Relaxed structures: I4/mmm SnF4(001) on Pnma SrHfO3(010)

2 cells of SnF4(001) on 1 of SrHfO3(010), with [1-10] along [001]; the film is strained by +0.5% and +0.2% in the plane and +0.2% along its normal. The learned potential PET-MAD placed the film on the substrate, for up to three pairs of terminations. DFT then relaxed up to 6 Å on each side of the interface, with the rest of the substrate held and the rest of the film rigid, and the same atoms of each slab alone.

The interface (40 F, 10 Hf, 30 O, 10 Sn and 10 Sr atoms), relaxed in r2SCAN+rVV10:
100
Lattice="5.7614 0 0 0 5.779 0 0 0 53.76" pbc="T T F"
O 3.241 2.734 7.033
O 5.402 5.622 7.033
Sr 2.999 0.218 7.173
Sr 5.648 3.11 7.177
O 1.177 1.712 8.795
O 1.706 4.602 8.796
Hf 0.015 0.022 9.029
Hf 2.866 2.91 9.029
O 4.068 1.192 9.316
O 4.577 4.08 9.317
O 0.386 0.096 11.112
Sr 5.743 2.741 11.129
O 2.497 2.986 11.112
Sr 2.902 5.629 11.127
O 4.139 1.263 12.852
O 4.503 4.152 12.852
Hf 0 0 13.143
Hf 2.881 2.889 13.143
O 1.258 1.627 13.435
O 1.622 4.516 13.435
Sr 2.851 0.141 15.18
O 3.273 2.81 15.18
Sr 0.03 3.031 15.18
O 5.369 5.7 15.18
O 1.258 1.627 16.925
O 1.622 4.516 16.925
Hf 0 0 17.216
Hf 2.881 2.889 17.216
O 4.139 1.263 17.508
O 4.503 4.152 17.508
O 0.393 0.079 19.253
Sr 5.731 2.748 19.253
O 2.488 2.969 19.253
Sr 2.91 5.638 19.253
O 4.128 1.252 21.007
O 4.514 4.142 21.007
Hf 2.87 2.88 21.281
Hf 0.011 5.769 21.281
O 1.232 1.655 21.564
O 1.649 4.544 21.564
O 3.228 2.858 23.326
O 5.414 5.747 23.326
Sr 2.866 0.065 23.399
Sr 0.014 2.954 23.4
O 1.424 1.472 25.055
O 1.456 4.361 25.055
Hf 5.738 0.018 25.302
Hf 2.904 2.907 25.302
O 4.308 1.443 25.483
O 4.334 4.332 25.483
F 2.665 2.887 27.557
F 0.214 5.777 27.558
F 4.32 1.44 29.266
F 4.321 4.33 29.266
F 1.44 1.44 29.451
Sn 2.881 2.885 29.485
F 1.439 4.33 29.45
Sn 5.76 5.775 29.485
F 0.003 2.885 31.355
F 2.94 2.885 31.381
F 2.877 5.774 31.355
F 5.7 5.775 31.381
F 1.439 1.44 33.258
F 4.321 1.441 33.258
Sn 0.001 2.886 33.258
F 1.44 4.33 33.258
F 4.32 4.329 33.258
Sn 2.881 5.775 33.258
F 0 2.884 35.157
F 2.88 2.885 35.169
F 2.88 5.773 35.157
F 5.761 5.775 35.169
F 1.44 1.441 37.068
F 4.32 1.44 37.068
Sn 2.881 2.886 37.069
F 1.439 4.329 37.068
F 4.321 4.33 37.068
Sn 0.001 5.775 37.069
F 2.88 2.884 38.968
F 5.761 2.885 38.979
F 0 5.773 38.968
F 2.88 5.775 38.979
F 1.439 1.44 40.879
F 4.321 1.441 40.878
Sn 0.001 2.886 40.879
F 1.44 4.33 40.878
F 4.32 4.329 40.879
Sn 2.881 5.775 40.879
F 5.76 2.885 42.769
F 2.88 5.774 42.769
F 2.878 2.884 42.907
F 5.759 5.774 42.907
F 1.442 1.434 44.811
F 4.322 1.435 44.809
Sn 2.882 2.879 44.796
F 1.441 4.325 44.809
F 4.323 4.323 44.811
Sn 0.001 5.768 44.796
F 2.876 2.88 46.673
F 5.756 5.77 46.673

The strained slab of I4/mmm SnF4(001) alone (40 F and 10 Sn atoms), relaxed in r2SCAN+rVV10:
50
Lattice="5.7614 0 0 0 5.779 0 0 0 33.6" pbc="T T F"
F 2.879 2.88 7.243
F 5.759 5.77 7.244
F 1.438 1.436 9.095
F 4.321 1.436 9.095
Sn 2.88 2.88 9.114
F 1.439 4.324 9.097
F 4.32 4.324 9.095
Sn 5.76 5.769 9.114
F 2.88 2.88 11.002
F 5.76 5.771 11.002
F 5.76 2.882 11.101
F 2.88 5.771 11.101
F 1.44 1.438 12.99
F 4.321 1.439 12.989
Sn 0.001 2.884 12.99
F 1.44 4.329 12.989
F 4.32 4.327 12.99
Sn 2.882 5.774 12.99
F 0 2.882 14.889
F 2.88 2.884 14.901
F 2.881 5.772 14.889
F 5.761 5.773 14.901
F 1.44 1.439 16.8
F 4.32 1.438 16.8
Sn 2.882 2.884 16.8
F 1.44 4.327 16.8
F 4.321 4.329 16.8
Sn 0.001 5.774 16.8
F 2.881 2.882 18.699
F 5.761 2.884 18.711
F 0 5.772 18.699
F 2.88 5.773 18.711
F 1.44 1.438 20.61
F 4.321 1.439 20.61
Sn 0.001 2.884 20.611
F 1.44 4.329 20.61
F 4.32 4.327 20.61
Sn 2.882 5.774 20.611
F 5.76 2.883 22.501
F 2.88 5.773 22.501
F 2.878 2.883 22.639
F 5.759 5.772 22.639
F 1.442 1.432 24.543
F 4.322 1.434 24.541
Sn 2.882 2.877 24.528
F 1.441 4.323 24.541
F 4.323 4.322 24.543
Sn 0.001 5.767 24.528
F 2.876 2.879 26.405
F 5.756 5.768 26.405

The interface (40 F, 10 Hf, 30 O, 10 Sn and 10 Sr atoms), relaxed in r2SCAN+rVV10:
100
Lattice="5.7614 0 0 0 5.779 0 0 0 53.76" pbc="T T F"
O 4.414 4.239 6.846
O 4.234 1.351 6.853
Hf 5.706 0.008 7.102
Hf 2.937 2.899 7.103
O 1.383 1.493 7.284
O 1.503 4.384 7.284
Sr 2.836 0.076 8.916
Sr 0.044 2.965 8.913
O 3.25 2.837 9.042
O 5.396 5.722 9.041
O 1.238 1.646 10.782
O 1.643 4.537 10.785
Hf 2.87 2.878 11.088
Hf 0.008 5.767 11.088
O 4.139 1.263 11.366
O 4.503 4.152 11.366
O 0.393 0.079 13.111
Sr 5.731 2.748 13.111
O 2.488 2.969 13.111
Sr 2.91 5.638 13.111
O 4.139 1.263 14.856
O 4.503 4.152 14.856
Hf 0 0 15.148
Hf 2.881 2.889 15.148
O 1.258 1.627 15.439
O 1.622 4.516 15.439
Sr 2.851 0.141 17.184
O 3.273 2.81 17.184
Sr 0.03 3.031 17.184
O 5.369 5.7 17.184
O 1.258 1.627 18.929
O 1.622 4.516 18.929
Hf 0 0 19.221
Hf 2.881 2.889 19.221
O 4.139 1.263 19.512
O 4.503 4.152 19.512
O 0.385 0.091 21.249
O 2.496 2.981 21.249
Sr 5.734 2.738 21.26
Sr 2.909 5.627 21.26
O 4.081 1.221 23.031
O 4.562 4.11 23.031
Hf 0.015 0.029 23.338
Hf 2.866 2.918 23.338
O 1.165 1.736 23.551
O 1.716 4.626 23.551
Sr 2.978 0.216 25.257
O 3.24 2.749 25.312
Sr 5.665 3.106 25.257
O 5.402 5.639 25.312
F 0.089 2.728 27.749
F 2.797 5.616 27.749
F 4.324 1.282 29.513
F 4.325 4.172 29.513
F 1.444 1.282 29.595
F 1.444 4.171 29.595
Sn 0.004 2.726 29.668
Sn 2.884 5.615 29.668
F 2.882 2.728 31.542
F 0.007 5.617 31.542
F 5.735 2.726 31.561
F 2.914 5.616 31.56
F 1.445 1.282 33.445
F 4.324 1.281 33.445
Sn 2.886 2.728 33.445
F 1.444 4.171 33.445
F 4.325 4.172 33.445
Sn 0.005 5.617 33.445
F 2.885 2.726 35.344
F 0.004 5.615 35.344
F 0.003 2.727 35.356
F 2.884 5.616 35.356
F 1.444 1.281 37.255
F 4.325 1.282 37.255
Sn 0.005 2.728 37.256
F 1.445 4.172 37.255
F 4.324 4.171 37.255
Sn 2.886 5.617 37.256
F 0.004 2.726 39.154
F 2.884 2.727 39.166
F 0.003 5.616 39.166
F 2.885 5.615 39.154
F 1.445 1.282 41.065
F 4.324 1.281 41.065
Sn 2.886 2.728 41.066
F 1.444 4.171 41.065
F 4.325 4.172 41.065
Sn 0.005 5.617 41.066
F 2.884 2.726 42.956
F 0.003 5.616 42.956
F 0.002 2.726 43.093
F 2.883 5.615 43.093
F 1.445 1.277 44.996
F 4.327 1.276 44.998
Sn 0.005 2.721 44.983
F 1.447 4.165 44.998
F 4.326 4.167 44.996
Sn 2.886 5.61 44.983
F 5.761 2.722 46.86
F 2.88 5.612 46.86
